Relaxed structures: Pnma YScO3(100) on Pm-3m LaAlO3(110)

1 cell of YScO3(100) on 2 of LaAlO3(110), with [001] along [1-10]; the film is strained by −1.5% and −4.3% in the plane and +2.2% along its normal. The learned potential PET-MAD placed the film on the substrate, for up to three pairs of terminations. DFT then relaxed up to 6 Å on each side of the interface, with the rest of the substrate held and the rest of the film rigid, and the same atoms of each slab alone.

The strained slab of Pnma YScO3(100) alone (42 O, 14 Sc and 14 Y atoms), relaxed in r2SCAN+rVV10:
70
Lattice="0 5.3384 0 -7.5497 0 0 0 0 33.6" pbc="T T F"
O -5.509 1.878 7.222
O -2.043 1.878 7.222
O -3.776 4.654 7.589
Y -0.001 2.538 7.847
Sc -5.538 0.089 8.106
Sc -2.015 0.089 8.104
O -0.002 0.398 8.218
Y -3.776 2.663 8.343
O -6.145 3.688 9.221
O -1.408 3.688 9.22
O -5.2 0.925 9.891
O -2.355 0.926 9.889
Y -0.002 5.155 10.528
O -3.777 3.344 10.593
Sc -5.649 2.641 10.963
Sc -1.905 2.642 10.96
O -0.002 1.925 11.234
Y -3.776 0.042 11.404
O -6.152 4.296 12.092
O -1.406 4.296 12.092
O -5.176 1.629 12.77
O -2.364 1.628 12.773
Y -0.008 2.7 13.464
O -3.78 4.579 13.537
Sc -5.666 5.282 13.88
Sc -1.89 5.281 13.88
O -0.002 0.643 14.224
Y -3.772 2.524 14.293
O -6.153 3.595 14.987
O -1.415 3.593 14.984
O -5.191 0.924 15.694
O -2.379 0.924 15.692
Y -7.547 5.191 16.387
O -3.775 3.312 16.456
Sc -5.665 2.611 16.799
Sc -1.888 2.61 16.798
O -0.004 1.909 17.142
Y -3.784 0.031 17.214
O -6.139 4.299 17.906
O -1.398 4.296 17.911
O -5.176 1.629 18.61
O -2.364 1.628 18.613
Y -0.008 2.7 19.304
O -3.78 4.579 19.377
Sc -5.666 5.282 19.72
Sc -1.89 5.281 19.72
O -0.002 0.643 20.064
Y -3.772 2.524 20.133
O -6.153 3.595 20.827
O -1.415 3.593 20.824
O -5.177 0.929 21.499
O -2.378 0.929 21.499
Y -0.003 5.18 22.199
O -3.78 3.298 22.351
Sc -5.683 2.58 22.631
Sc -1.875 2.58 22.634
O -0.004 1.878 23.005
Y -3.779 0.07 23.063
O -6.134 4.296 23.707
O -1.423 4.296 23.706
O -5.181 1.533 24.369
O -2.377 1.532 24.367
Y -0.002 2.556 25.259
O -3.778 4.812 25.362
Sc -5.79 5.131 25.488
Sc -1.766 5.13 25.488
Y -3.779 2.683 25.739
O -0.003 0.563 26.009
O -5.817 3.341 26.378
O -1.739 3.338 26.375
